Relaxed crystal structures

K5As2 (R-3m), relaxed in r2SCAN+rVV10:
{"group": "R-3m", "cell": {"a": 5.675, "c": 52.454}, "sites": [["K", "6c", 0, 0, 0.2796], ["K", "6c", 0, 0, 0.3444], ["K", "6c", 0, 0, 0.0851], ["K", "6c", 0, 0, 0.1507], ["K", "6c", 0, 0, 0.4506], ["As", "6c", 0, 0, 0.0245], ["As", "6c", 0, 0, 0.2153]]}

RbK4As2 (R-3m), relaxed in r2SCAN+rVV10:
{"group": "R-3m", "cell": {"a": 5.77, "c": 52.304}, "sites": [["K", "6c", 0, 0, 0.2791], ["Rb", "6c", 0, 0, 0.3438], ["K", "6c", 0, 0, 0.085], ["K", "6c", 0, 0, 0.1508], ["K", "6c", 0, 0, 0.4508], ["As", "6c", 0, 0, 0.0246], ["As", "6c", 0, 0, 0.2151]]}

K4NaAs2 (R-3m), relaxed in r2SCAN+rVV10:
{"group": "R-3m", "cell": {"a": 5.432, "c": 53.008}, "sites": [["K", "6c", 0, 0, 0.2796], ["K", "6c", 0, 0, 0.3423], ["K", "6c", 0, 0, 0.0853], ["K", "6c", 0, 0, 0.1501], ["Na", "6c", 0, 0, 0.4512], ["As", "6c", 0, 0, 0.0243], ["As", "6c", 0, 0, 0.2151]]}

K4NaAs2 (R-3m), relaxed in r2SCAN+rVV10:
{"group": "R-3m", "cell": {"a": 5.607, "c": 50.669}, "sites": [["K", "6c", 0, 0, 0.2777], ["K", "6c", 0, 0, 0.3443], ["K", "6c", 0, 0, 0.0886], ["Na", "6c", 0, 0, 0.1545], ["K", "6c", 0, 0, 0.4591], ["As", "6c", 0, 0, 0.0254], ["As", "6c", 0, 0, 0.2113]]}

K4NaAs2 (R-3m), relaxed in r2SCAN+rVV10:
{"group": "R-3m", "cell": {"a": 5.662, "c": 30.548}, "sites": [["K", "6c", 0, 0, 0.2029], ["K", "6c", 0, 0, 0.4021], ["Na", "3a", 0, 0, 0], ["As", "6c", 0, 0, 0.0921]]}
